Relaxed structures: Cmmm Ta5B6(010) on Fm-3m Cu(111)

5 cells of Ta5B6(010) on 9 of Cu(111), with [10-1] along [1-21]; the film is strained by +1.1% and −4.7% in the plane and +1.2% along its normal. The learned potential PET-MAD placed the film on the substrate, for up to three pairs of terminations. DFT then relaxed up to 6 Å on each side of the interface, with the rest of the substrate held and the rest of the film rigid, and the same atoms of each slab alone.

The interface (60 B, 54 Cu and 50 Ta atoms), relaxed in r2SCAN+rVV10:
164
Lattice="0 4.3716 0 -11.3577 -2.1858 0 0 0 48" pbc="T T F"
Cu -10.095 -1.462 7.357
Cu -8.833 0.724 7.357
Cu -6.309 0.724 7.357
Cu -3.785 0.724 7.357
Cu -1.261 0.724 7.357
Cu -7.571 2.909 7.357
Cu -5.047 2.909 7.357
Cu -2.523 2.909 7.357
Cu 0.001 2.909 7.357
Cu -8.834 -0.734 9.385
Cu -6.31 -0.734 9.385
Cu -10.096 1.452 9.385
Cu -7.572 1.452 9.385
Cu -5.048 1.452 9.385
Cu -2.524 1.452 9.385
Cu 0 1.452 9.385
Cu -3.786 3.638 9.385
Cu -1.262 3.638 9.385
Cu -11.353 -2.184 11.417
Cu -10.091 0.002 11.417
Cu -7.567 0.002 11.417
Cu -5.043 0.002 11.417
Cu -2.519 0.002 11.417
Cu -8.829 2.188 11.417
Cu -6.305 2.188 11.417
Cu -3.781 2.188 11.417
Cu -1.257 2.188 11.417
Cu -10.092 -1.439 13.47
Cu -7.569 -1.445 13.471
Cu -11.355 0.742 13.461
Cu -8.825 0.74 13.461
Cu -6.299 0.735 13.468
Cu -3.777 0.733 13.474
Cu -1.258 0.743 13.472
Cu -5.046 2.919 13.472
Cu -2.524 2.92 13.466
Cu -11.344 -0.688 15.516
Cu -8.833 -0.692 15.52
Cu -6.32 -0.712 15.523
Cu -3.808 -0.729 15.52
Cu -10.09 1.468 15.49
Cu -7.54 1.463 15.505
Cu -5.014 1.458 15.519
Cu -2.498 1.477 15.526
Cu -1.276 3.651 15.503
Cu -2.621 0.042 17.532
Cu -0.026 0.019 17.471
Cu -8.79 2.218 17.475
Cu -6.199 2.2 17.538
Cu -5.167 0.015 17.617
Cu -3.662 2.228 17.624
Cu -10.096 0.026 17.678
Cu -7.647 0.036 17.664
Cu -1.181 2.204 17.666
B -11.247 -1.035 19.147
B -8.954 1.088 19.147
B -6.676 -1.041 19.156
B -4.422 1.123 19.166
B -2.169 3.281 19.154
Ta -8.959 -1.073 20.012
Ta -11.242 1.128 20.009
Ta -6.687 1.127 20.021
Ta -2.157 1.114 20.022
Ta -4.422 3.307 20.026
B -11.239 -1.062 20.873
B -6.695 -1.063 20.88
B -8.963 1.117 20.874
B -4.423 1.121 20.886
B -2.149 3.304 20.88
B -7.829 0.026 21.872
B -3.285 0.023 21.885
B -10.101 2.213 21.875
B -5.559 2.218 21.884
B -1.015 2.216 21.871
Ta -10.101 0.027 22.625
Ta -5.557 0.03 22.634
Ta -1.012 0.029 22.633
Ta -7.832 2.212 22.633
Ta -3.287 2.212 22.634
Ta -7.829 0.028 24.448
Ta -3.286 0.028 24.448
Ta -10.101 2.214 24.448
Ta -5.558 2.214 24.448
Ta -1.015 2.214 24.448
B -10.099 0.027 25.204
B -5.556 0.027 25.204
B -1.013 0.027 25.204
B -7.828 2.213 25.204
B -3.285 2.213 25.204
B -8.964 -1.065 26.255
B -11.236 1.121 26.255
B -6.693 1.121 26.255
B -2.149 1.121 26.255
B -4.421 3.306 26.255
Ta -11.236 -1.066 27.01
Ta -6.693 -1.066 27.01
Ta -8.964 1.12 27.01
Ta -4.421 1.12 27.01
Ta -2.15 3.306 27.01
Ta -8.965 -1.065 28.826
Ta -11.237 1.12 28.826
Ta -6.694 1.12 28.826
Ta -2.151 1.12 28.826
Ta -4.422 3.306 28.826
B -11.236 -1.066 29.571
B -6.692 -1.066 29.571
B -8.964 1.12 29.571
B -4.421 1.12 29.571
B -2.149 3.305 29.571
B -7.829 0.027 30.544
B -3.285 0.027 30.544
B -10.1 2.213 30.544
B -5.557 2.213 30.544
B -1.014 2.213 30.544
Ta -10.099 0.028 31.447
Ta -5.556 0.028 31.447
Ta -1.013 0.028 31.447
Ta -7.827 2.214 31.447
Ta -3.284 2.214 31.447
B -7.828 0.028 32.35
B -3.285 0.028 32.35
B -10.1 2.213 32.35
B -5.557 2.213 32.35
B -1.013 2.213 32.35
B -11.236 -1.065 33.324
B -6.693 -1.065 33.324
B -8.965 1.12 33.324
B -4.422 1.121 33.324
B -2.15 3.306 33.324
Ta -8.964 -1.066 34.068
Ta -11.236 1.12 34.068
Ta -6.693 1.12 34.068
Ta -2.15 1.12 34.068
Ta -4.421 3.306 34.068
Ta -11.236 -1.065 35.882
Ta -6.693 -1.065 35.882
Ta -8.965 1.12 35.882
Ta -4.422 1.12 35.882
Ta -2.15 3.306 35.882
B -8.964 -1.066 36.618
B -11.235 1.12 36.618
B -6.692 1.12 36.618
B -2.149 1.12 36.618
B -4.421 3.306 36.618
B -10.101 0.028 37.696
B -5.558 0.028 37.696
B -1.014 0.028 37.696
B -7.829 2.214 37.696
B -3.286 2.214 37.696
Ta -7.828 0.027 38.397
Ta -3.285 0.027 38.397
Ta -10.1 2.213 38.397
Ta -5.557 2.213 38.397
Ta -1.014 2.213 38.397
Ta -10.097 0.027 40.298
Ta -5.554 0.027 40.298
Ta -1.011 0.027 40.298
Ta -7.826 2.213 40.298
Ta -3.283 2.213 40.298
B -7.825 0.027 40.699
B -3.282 0.027 40.699
B -10.097 2.213 40.699
B -5.554 2.213 40.699
B -1.011 2.213 40.699

The strained slab of Cmmm Ta5B6(010) alone (60 B and 50 Ta atoms), relaxed in r2SCAN+rVV10:
110
Lattice="0 4.3716 0 -11.3577 -2.1858 0 0 0 34.56" pbc="T T F"
B -11.235 -1.065 6.534
B -6.692 -1.065 6.534
B -8.963 1.121 6.534
B -4.42 1.121 6.534
B -2.149 3.307 6.534
Ta -8.963 -1.065 7.272
Ta -11.235 1.121 7.272
Ta -6.692 1.121 7.272
Ta -2.149 1.121 7.272
Ta -4.42 3.307 7.272
B -11.235 -1.065 8.25
B -6.692 -1.065 8.25
B -8.963 1.121 8.25
B -4.42 1.121 8.25
B -2.148 3.307 8.25
B -7.827 0.028 9.216
B -3.284 0.028 9.216
B -10.099 2.214 9.216
B -5.556 2.214 9.216
B -1.012 2.214 9.216
Ta -10.099 0.028 9.965
Ta -5.556 0.028 9.965
Ta -1.013 0.028 9.965
Ta -7.827 2.213 9.965
Ta -3.284 2.213 9.965
Ta -7.827 0.028 11.775
Ta -3.284 0.028 11.775
Ta -10.099 2.214 11.775
Ta -5.556 2.213 11.775
Ta -1.013 2.213 11.775
B -10.097 0.027 12.531
B -5.554 0.027 12.531
B -1.011 0.027 12.531
B -7.826 2.212 12.531
B -3.283 2.212 12.531
B -8.962 -1.065 13.582
B -11.233 1.121 13.582
B -6.691 1.121 13.582
B -2.147 1.121 13.582
B -4.419 3.306 13.582
Ta -11.234 -1.066 14.337
Ta -6.691 -1.066 14.337
Ta -8.963 1.12 14.337
Ta -4.419 1.12 14.337
Ta -2.148 3.306 14.337
Ta -8.963 -1.066 16.154
Ta -11.235 1.12 16.154
Ta -6.692 1.12 16.154
Ta -2.149 1.12 16.154
Ta -4.42 3.306 16.154
B -11.233 -1.066 16.898
B -6.69 -1.066 16.898
B -8.962 1.119 16.898
B -4.419 1.119 16.898
B -2.147 3.305 16.898
B -7.827 0.027 17.872
B -3.284 0.027 17.872
B -10.098 2.213 17.872
B -5.555 2.213 17.872
B -1.012 2.213 17.872
Ta -10.097 0.028 18.775
Ta -5.554 0.028 18.775
Ta -1.011 0.028 18.775
Ta -7.825 2.214 18.775
Ta -3.282 2.214 18.775
B -7.826 0.027 19.678
B -3.283 0.027 19.678
B -10.098 2.213 19.678
B -5.554 2.213 19.678
B -1.011 2.213 19.678
B -11.234 -1.065 20.651
B -6.691 -1.065 20.651
B -8.963 1.12 20.651
B -4.42 1.12 20.651
B -2.148 3.306 20.651
Ta -8.962 -1.066 21.396
Ta -11.234 1.12 21.396
Ta -6.691 1.12 21.396
Ta -2.148 1.12 21.396
Ta -4.419 3.305 21.396
Ta -11.234 -1.065 23.209
Ta -6.691 -1.065 23.209
Ta -8.963 1.12 23.209
Ta -4.42 1.12 23.209
Ta -2.148 3.306 23.209
B -8.962 -1.066 23.946
B -11.233 1.12 23.946
B -6.69 1.12 23.946
B -2.147 1.12 23.946
B -4.419 3.306 23.946
B -10.099 0.028 25.023
B -5.556 0.028 25.023
B -1.012 0.028 25.023
B -7.827 2.213 25.023
B -3.284 2.214 25.023
Ta -7.826 0.027 25.724
Ta -3.283 0.027 25.724
Ta -10.098 2.212 25.724
Ta -5.555 2.212 25.724
Ta -1.012 2.212 25.724
Ta -10.095 0.027 27.625
Ta -5.552 0.027 27.625
Ta -1.009 0.027 27.625
Ta -7.824 2.213 27.625
Ta -3.281 2.213 27.625
B -7.823 0.027 28.026
B -3.28 0.027 28.026
B -10.095 2.213 28.026
B -5.552 2.213 28.026
B -1.009 2.213 28.026

The interface (60 B, 54 Cu and 50 Ta atoms), relaxed in r2SCAN+rVV10:
164
Lattice="0 4.3716 0 -11.3577 -2.1858 0 0 0 48" pbc="T T F"
Cu -10.095 -1.462 7.232
Cu -8.833 0.724 7.232
Cu -6.309 0.724 7.232
Cu -3.785 0.724 7.232
Cu -1.261 0.724 7.232
Cu -7.571 2.909 7.232
Cu -5.047 2.909 7.232
Cu -2.523 2.909 7.232
Cu 0.001 2.909 7.232
Cu -8.834 -0.734 9.259
Cu -6.31 -0.734 9.259
Cu -10.096 1.452 9.259
Cu -7.572 1.452 9.259
Cu -5.048 1.452 9.259
Cu -2.524 1.452 9.259
Cu 0 1.452 9.259
Cu -3.786 3.638 9.259
Cu -1.262 3.638 9.259
Cu -11.353 -2.184 11.292
Cu -10.091 0.002 11.292
Cu -7.567 0.002 11.292
Cu -5.043 0.002 11.292
Cu -2.519 0.002 11.292
Cu -8.829 2.188 11.292
Cu -6.305 2.188 11.292
Cu -3.781 2.188 11.292
Cu -1.257 2.188 11.292
Cu -7.572 -1.451 13.325
Cu -8.828 0.73 13.341
Cu -6.304 0.736 13.346
Cu -3.788 0.734 13.35
Cu -1.263 0.729 13.337
Cu -2.517 2.918 13.326
Cu -10.101 -1.46 13.354
Cu -11.348 0.726 13.354
Cu -5.045 2.918 13.352
Cu -8.841 -0.734 15.375
Cu -6.323 -0.732 15.382
Cu -10.068 1.438 15.414
Cu -0.029 1.434 15.413
Cu -7.565 1.491 15.373
Cu -5.048 1.463 15.419
Cu -2.53 1.484 15.373
Cu -3.76 3.632 15.384
Cu -1.247 3.645 15.379
Cu -10.188 -0.074 17.43
Cu -5.029 -0.058 17.369
Cu -7.626 0.07 17.371
Cu -2.448 0.078 17.389
Cu -11.257 2.114 17.463
Cu -8.755 2.236 17.505
Cu -6.295 2.182 17.529
Cu -3.836 2.165 17.523
Cu -1.364 2.255 17.486
B -9.656 -1.106 19.179
B -7.383 1.132 19.162
B -2.833 1.128 19.167
B -5.11 3.246 19.16
B -0.565 3.278 19.188
Ta -7.384 -1.078 19.776
Ta -9.655 1.092 19.773
Ta -5.108 1.088 19.781
Ta -0.565 1.097 19.773
Ta -2.835 3.295 19.772
Ta -9.652 -1.09 21.611
Ta -7.379 1.101 21.605
Ta -2.837 1.101 21.608
Ta -5.111 3.281 21.605
Ta -0.567 3.284 21.61
B -7.38 -1.085 22.328
B -9.652 1.096 22.33
B -5.109 1.095 22.329
B -0.567 1.097 22.327
B -2.838 3.287 22.329
B -8.513 0.006 23.417
B -3.975 0.005 23.415
B -10.791 2.19 23.417
B -6.245 2.191 23.413
B -1.7 2.191 23.416
Ta -10.786 0.005 24.168
Ta -6.244 0.005 24.168
Ta -1.704 0.004 24.168
Ta -8.518 2.191 24.166
Ta -3.973 2.191 24.166
Ta -8.517 0.005 25.987
Ta -3.974 0.005 25.987
Ta -10.788 2.191 25.987
Ta -6.245 2.191 25.987
Ta -1.702 2.191 25.987
B -10.787 0.004 26.731
B -6.244 0.004 26.731
B -1.701 0.004 26.731
B -8.515 2.19 26.731
B -3.972 2.19 26.731
B -9.652 -1.088 27.704
B -7.38 1.098 27.704
B -2.837 1.098 27.704
B -5.109 3.284 27.704
B -0.565 3.284 27.704
Ta -7.379 -1.087 28.607
Ta -9.65 1.099 28.607
Ta -5.107 1.099 28.607
Ta -0.564 1.099 28.607
Ta -2.836 3.284 28.607
B -9.651 -1.088 29.511
B -7.38 1.098 29.511
B -2.836 1.098 29.511
B -5.108 3.284 29.511
B -0.565 3.284 29.511
B -10.787 0.005 30.484
B -6.244 0.005 30.484
B -1.701 0.005 30.484
B -8.516 2.191 30.484
B -3.973 2.191 30.484
Ta -8.516 0.004 31.229
Ta -3.973 0.004 31.229
Ta -10.787 2.19 31.229
Ta -6.244 2.19 31.229
Ta -1.701 2.19 31.229
Ta -10.788 0.005 33.045
Ta -6.245 0.005 33.045
Ta -1.702 0.005 33.045
Ta -8.517 2.191 33.045
Ta -3.974 2.191 33.045
B -8.515 0.004 33.801
B -3.972 0.004 33.801
B -10.787 2.19 33.801
B -6.244 2.19 33.801
B -1.7 2.19 33.801
B -7.38 -1.088 34.851
B -9.651 1.098 34.851
B -5.108 1.098 34.851
B -0.565 1.098 34.851
B -2.837 3.284 34.851
Ta -9.652 -1.088 35.607
Ta -7.38 1.098 35.607
Ta -2.837 1.098 35.607
Ta -5.109 3.283 35.607
Ta -0.566 3.284 35.607
Ta -7.383 -1.089 37.422
Ta -9.654 1.097 37.422
Ta -5.111 1.097 37.422
Ta -0.568 1.097 37.422
Ta -2.84 3.283 37.422
B -9.653 -1.088 38.169
B -7.382 1.098 38.169
B -2.839 1.097 38.169
B -5.11 3.283 38.169
B -0.567 3.283 38.169
B -10.789 0.004 39.127
B -6.246 0.004 39.127
B -1.703 0.004 39.127
B -8.518 2.19 39.127
B -3.974 2.19 39.127
Ta -8.517 0.005 40.093
Ta -3.974 0.005 40.093
Ta -10.789 2.191 40.093
Ta -6.245 2.191 40.093
Ta -1.702 2.191 40.093
B -10.787 0.007 40.852
B -6.245 0.007 40.852
B -1.701 0.007 40.852
B -8.516 2.193 40.852
B -3.973 2.193 40.852

The strained slab of Cmmm Ta5B6(010) alone (60 B and 50 Ta atoms), relaxed in r2SCAN+rVV10:
110
Lattice="0 4.3716 0 -11.3577 -2.1858 0 0 0 34.56" pbc="T T F"
B -9.651 -1.095 6.423
B -7.38 1.091 6.423
B -2.837 1.091 6.423
B -5.108 3.277 6.423
B -0.565 3.277 6.423
Ta -7.38 -1.095 6.88
Ta -9.652 1.091 6.88
Ta -5.109 1.091 6.88
Ta -0.565 1.091 6.88
Ta -2.837 3.276 6.88
Ta -9.652 -1.095 8.806
Ta -7.38 1.091 8.806
Ta -2.837 1.091 8.806
Ta -5.109 3.277 8.806
Ta -0.566 3.277 8.806
B -7.381 -1.095 9.495
B -9.652 1.091 9.495
B -5.109 1.091 9.495
B -0.566 1.091 9.495
B -2.837 3.277 9.495
B -8.516 -0.002 10.594
B -3.973 -0.002 10.594
B -10.788 2.183 10.594
B -6.245 2.183 10.594
B -1.701 2.183 10.594
Ta -10.788 -0.002 11.342
Ta -6.245 -0.002 11.342
Ta -1.702 -0.002 11.342
Ta -8.516 2.184 11.342
Ta -3.973 2.183 11.342
Ta -8.516 -0.002 13.163
Ta -3.973 -0.002 13.163
Ta -10.788 2.184 13.163
Ta -6.245 2.184 13.163
Ta -1.702 2.184 13.163
B -10.787 -0.003 13.908
B -6.244 -0.003 13.908
B -1.7 -0.003 13.908
B -8.515 2.183 13.908
B -3.972 2.183 13.908
B -9.651 -1.095 14.881
B -7.38 1.091 14.881
B -2.837 1.091 14.881
B -5.108 3.276 14.881
B -0.565 3.276 14.881
Ta -7.378 -1.094 15.784
Ta -9.65 1.091 15.784
Ta -5.107 1.091 15.784
Ta -0.564 1.091 15.784
Ta -2.835 3.277 15.784
B -9.651 -1.095 16.687
B -7.379 1.091 16.687
B -2.836 1.091 16.687
B -5.108 3.277 16.687
B -0.565 3.277 16.687
B -10.787 -0.002 17.661
B -6.244 -0.002 17.661
B -1.701 -0.002 17.661
B -8.516 2.184 17.661
B -3.973 2.184 17.661
Ta -8.515 -0.003 18.405
Ta -3.972 -0.003 18.405
Ta -10.787 2.183 18.405
Ta -6.244 2.183 18.405
Ta -1.701 2.183 18.405
Ta -10.788 -0.002 20.221
Ta -6.245 -0.002 20.221
Ta -1.702 -0.002 20.221
Ta -8.516 2.184 20.221
Ta -3.973 2.184 20.221
B -8.515 -0.003 20.977
B -3.972 -0.003 20.977
B -10.786 2.183 20.977
B -6.243 2.183 20.977
B -1.7 2.183 20.977
B -7.379 -1.095 22.028
B -9.651 1.091 22.028
B -5.108 1.091 22.028
B -0.565 1.091 22.028
B -2.836 3.277 22.028
Ta -9.651 -1.095 22.783
Ta -7.38 1.091 22.783
Ta -2.837 1.091 22.783
Ta -5.108 3.276 22.783
Ta -0.565 3.276 22.783
Ta -7.382 -1.096 24.599
Ta -9.654 1.09 24.599
Ta -5.111 1.09 24.599
Ta -0.568 1.09 24.599
Ta -2.839 3.276 24.599
B -9.653 -1.095 25.346
B -7.381 1.09 25.346
B -2.838 1.09 25.346
B -5.11 3.276 25.346
B -0.567 3.276 25.346
B -10.789 -0.003 26.303
B -6.246 -0.003 26.303
B -1.703 -0.003 26.303
B -8.517 2.183 26.303
B -3.974 2.183 26.303
Ta -8.517 -0.002 27.27
Ta -3.974 -0.002 27.27
Ta -10.788 2.183 27.27
Ta -6.245 2.183 27.27
Ta -1.702 2.183 27.27
B -10.787 0 28.029
B -6.244 0 28.029
B -1.701 0 28.029
B -8.516 2.186 28.029
B -3.973 2.186 28.029

The interface (60 B, 54 Cu and 50 Ta atoms), relaxed in r2SCAN+rVV10:
164
Lattice="0 4.3716 0 -11.3577 -2.1858 0 0 0 48" pbc="T T F"
Cu -10.095 -1.462 7.388
Cu -8.833 0.724 7.388
Cu -6.309 0.724 7.388
Cu -3.785 0.724 7.388
Cu -1.261 0.724 7.388
Cu -7.571 2.909 7.388
Cu -5.047 2.909 7.388
Cu -2.523 2.909 7.388
Cu 0.001 2.909 7.388
Cu -8.834 -0.734 9.416
Cu -6.31 -0.734 9.416
Cu -10.096 1.452 9.416
Cu -7.572 1.452 9.416
Cu -5.048 1.452 9.416
Cu -2.524 1.452 9.416
Cu 0 1.452 9.416
Cu -3.786 3.638 9.416
Cu -1.262 3.638 9.416
Cu -11.353 -2.184 11.448
Cu -10.091 0.002 11.448
Cu -7.567 0.002 11.448
Cu -5.043 0.002 11.448
Cu -2.519 0.002 11.448
Cu -8.829 2.188 11.448
Cu -6.305 2.188 11.448
Cu -3.781 2.188 11.448
Cu -1.257 2.188 11.448
Cu -10.093 -1.452 13.499
Cu -7.569 -1.45 13.502
Cu -8.833 0.737 13.48
Cu -6.306 0.731 13.509
Cu -3.78 0.732 13.484
Cu -1.254 0.727 13.511
Cu -5.051 2.92 13.508
Cu -2.526 2.915 13.491
Cu -0.005 2.914 13.511
Cu -8.83 -0.693 15.527
Cu -3.794 -0.708 15.529
Cu -5.017 1.443 15.545
Cu -10.1 1.452 15.531
Cu -7.58 1.454 15.535
Cu -2.51 1.463 15.534
Cu -11.336 -0.743 15.572
Cu -6.316 -0.728 15.575
Cu -1.294 3.619 15.564
Cu -6.27 2.126 17.532
Cu -8.865 2.255 17.517
Cu -2.633 0.081 17.623
Cu -1.164 2.123 17.638
Cu -3.695 2.272 17.562
Cu -0.084 4.301 17.566
Cu -10.034 0.041 17.669
Cu -7.581 0.01 17.687
Cu -5.117 -0.032 17.668
B -8.728 -1.05 19.317
B -11.002 1.077 19.333
B -6.454 1.067 19.323
B -1.912 1.103 19.347
B -4.18 3.309 19.331
Ta -11.001 -1.093 19.924
Ta -6.452 -1.095 19.931
Ta -8.729 1.112 19.928
Ta -4.181 1.11 19.919
Ta -1.912 3.289 19.922
Ta -8.726 -1.081 21.758
Ta -10.998 1.099 21.761
Ta -6.456 1.099 21.759
Ta -1.912 1.102 21.764
Ta -4.183 3.29 21.76
B -10.998 -1.087 22.477
B -6.455 -1.088 22.477
B -8.726 1.106 22.476
B -4.184 1.104 22.476
B -1.912 3.287 22.474
B -7.591 0.008 23.482
B -3.045 0.008 23.483
B -9.86 2.194 23.484
B -5.32 2.194 23.483
B -0.779 2.195 23.483
Ta -9.862 0.009 24.389
Ta -5.319 0.008 24.388
Ta -0.775 0.009 24.39
Ta -7.59 2.194 24.391
Ta -3.048 2.194 24.391
B -7.59 0.009 25.282
B -3.047 0.009 25.282
B -9.862 2.194 25.282
B -5.319 2.194 25.282
B -0.776 2.194 25.282
B -10.998 -1.084 26.256
B -6.455 -1.084 26.256
B -8.727 1.102 26.256
B -4.184 1.102 26.256
B -1.912 3.287 26.256
Ta -8.727 -1.085 27
Ta -10.998 1.101 27
Ta -6.455 1.101 27
Ta -1.912 1.101 27
Ta -4.184 3.287 27
Ta -10.999 -1.084 28.816
Ta -6.456 -1.084 28.816
Ta -8.727 1.102 28.816
Ta -4.184 1.102 28.816
Ta -1.913 3.288 28.816
B -8.726 -1.085 29.573
B -10.997 1.101 29.573
B -6.454 1.101 29.573
B -1.911 1.101 29.573
B -4.183 3.287 29.573
B -9.862 0.009 30.623
B -5.319 0.009 30.623
B -0.776 0.009 30.623
B -7.59 2.195 30.623
B -3.047 2.195 30.623
Ta -7.591 0.008 31.378
Ta -3.048 0.008 31.378
Ta -9.863 2.194 31.378
Ta -5.319 2.194 31.378
Ta -0.776 2.194 31.378
Ta -9.863 0.009 33.195
Ta -5.32 0.008 33.195
Ta -0.777 0.009 33.195
Ta -7.592 2.194 33.195
Ta -3.049 2.194 33.195
B -7.59 0.008 33.94
B -3.047 0.008 33.94
B -9.862 2.194 33.94
B -5.319 2.194 33.94
B -0.776 2.194 33.94
B -10.998 -1.084 34.913
B -6.455 -1.084 34.913
B -8.727 1.101 34.913
B -4.184 1.101 34.913
B -1.912 3.287 34.913
Ta -8.725 -1.084 35.816
Ta -10.997 1.102 35.816
Ta -6.454 1.102 35.816
Ta -1.911 1.102 35.816
Ta -4.182 3.288 35.816
B -10.998 -1.084 36.696
B -6.455 -1.084 36.696
B -8.726 1.101 36.696
B -4.183 1.101 36.696
B -1.912 3.287 36.696
B -7.591 0.009 37.708
B -3.047 0.009 37.708
B -9.862 2.195 37.708
B -5.319 2.195 37.708
B -0.776 2.195 37.708
Ta -9.861 0.008 38.394
Ta -5.318 0.008 38.394
Ta -0.775 0.008 38.394
Ta -7.589 2.194 38.394
Ta -3.046 2.194 38.394
Ta -7.587 0.007 40.282
Ta -3.044 0.007 40.282
Ta -9.859 2.193 40.282
Ta -5.316 2.193 40.282
Ta -0.773 2.193 40.282
B -9.858 0.007 40.696
B -5.315 0.007 40.696
B -0.772 0.007 40.696
B -7.587 2.193 40.696
B -3.044 2.193 40.696

The strained slab of Cmmm Ta5B6(010) alone (60 B and 50 Ta atoms), relaxed in r2SCAN+rVV10:
110
Lattice="0 4.3716 0 -11.3577 -2.1858 0 0 0 34.56" pbc="T T F"
B -8.725 -1.089 6.577
B -10.996 1.097 6.577
B -6.453 1.097 6.577
B -1.91 1.097 6.577
B -4.181 3.283 6.577
Ta -10.996 -1.089 7.022
Ta -6.453 -1.089 7.022
Ta -8.725 1.097 7.022
Ta -4.182 1.097 7.022
Ta -1.91 3.283 7.022
Ta -8.725 -1.089 8.955
Ta -10.997 1.097 8.955
Ta -6.454 1.097 8.955
Ta -1.911 1.097 8.955
Ta -4.182 3.283 8.955
B -10.997 -1.089 9.633
B -6.454 -1.089 9.633
B -8.725 1.097 9.633
B -4.182 1.097 9.633
B -1.911 3.283 9.633
B -7.59 0.004 10.66
B -3.046 0.004 10.66
B -9.861 2.19 10.66
B -5.318 2.19 10.66
B -0.775 2.19 10.66
Ta -9.861 0.004 11.566
Ta -5.318 0.004 11.566
Ta -0.775 0.004 11.566
Ta -7.589 2.19 11.566
Ta -3.046 2.19 11.566
B -7.589 0.004 12.461
B -3.046 0.004 12.461
B -9.861 2.19 12.461
B -5.318 2.19 12.461
B -0.775 2.19 12.461
B -10.997 -1.088 13.435
B -6.454 -1.088 13.435
B -8.726 1.097 13.435
B -4.183 1.097 13.435
B -1.911 3.283 13.435
Ta -8.726 -1.089 14.179
Ta -10.997 1.097 14.179
Ta -6.454 1.097 14.179
Ta -1.911 1.097 14.179
Ta -4.183 3.283 14.179
Ta -10.998 -1.088 15.995
Ta -6.455 -1.088 15.995
Ta -8.726 1.098 15.995
Ta -4.183 1.098 15.995
Ta -1.912 3.283 15.995
B -8.725 -1.089 16.751
B -10.996 1.097 16.751
B -6.453 1.097 16.751
B -1.91 1.097 16.751
B -4.182 3.282 16.751
B -9.861 0.005 17.802
B -5.318 0.005 17.802
B -0.775 0.005 17.802
B -7.59 2.19 17.802
B -3.046 2.19 17.802
Ta -7.59 0.004 18.557
Ta -3.047 0.004 18.557
Ta -9.861 2.19 18.557
Ta -5.318 2.19 18.557
Ta -0.775 2.19 18.557
Ta -9.862 0.004 20.374
Ta -5.319 0.004 20.374
Ta -0.776 0.004 20.374
Ta -7.591 2.19 20.374
Ta -3.048 2.19 20.374
B -7.589 0.004 21.118
B -3.046 0.004 21.118
B -9.861 2.189 21.118
B -5.318 2.189 21.118
B -0.775 2.189 21.118
B -10.997 -1.089 22.091
B -6.454 -1.089 22.091
B -8.726 1.097 22.091
B -4.183 1.097 22.091
B -1.911 3.283 22.091
Ta -8.724 -1.088 22.994
Ta -10.996 1.098 22.994
Ta -6.453 1.098 22.994
Ta -1.91 1.098 22.994
Ta -4.181 3.284 22.994
B -10.997 -1.089 23.875
B -6.454 -1.089 23.875
B -8.725 1.097 23.875
B -4.182 1.097 23.875
B -1.911 3.283 23.875
B -7.59 0.005 24.887
B -3.046 0.005 24.887
B -9.861 2.191 24.887
B -5.318 2.19 24.887
B -0.775 2.191 24.887
Ta -9.86 0.004 25.572
Ta -5.317 0.004 25.572
Ta -0.774 0.004 25.572
Ta -7.588 2.19 25.572
Ta -3.045 2.19 25.572
Ta -7.586 0.003 27.461
Ta -3.043 0.003 27.461
Ta -9.858 2.189 27.461
Ta -5.315 2.189 27.461
Ta -0.772 2.189 27.461
B -9.857 0.003 27.875
B -5.314 0.003 27.875
B -0.771 0.003 27.875
B -7.586 2.189 27.875
B -3.043 2.189 27.875
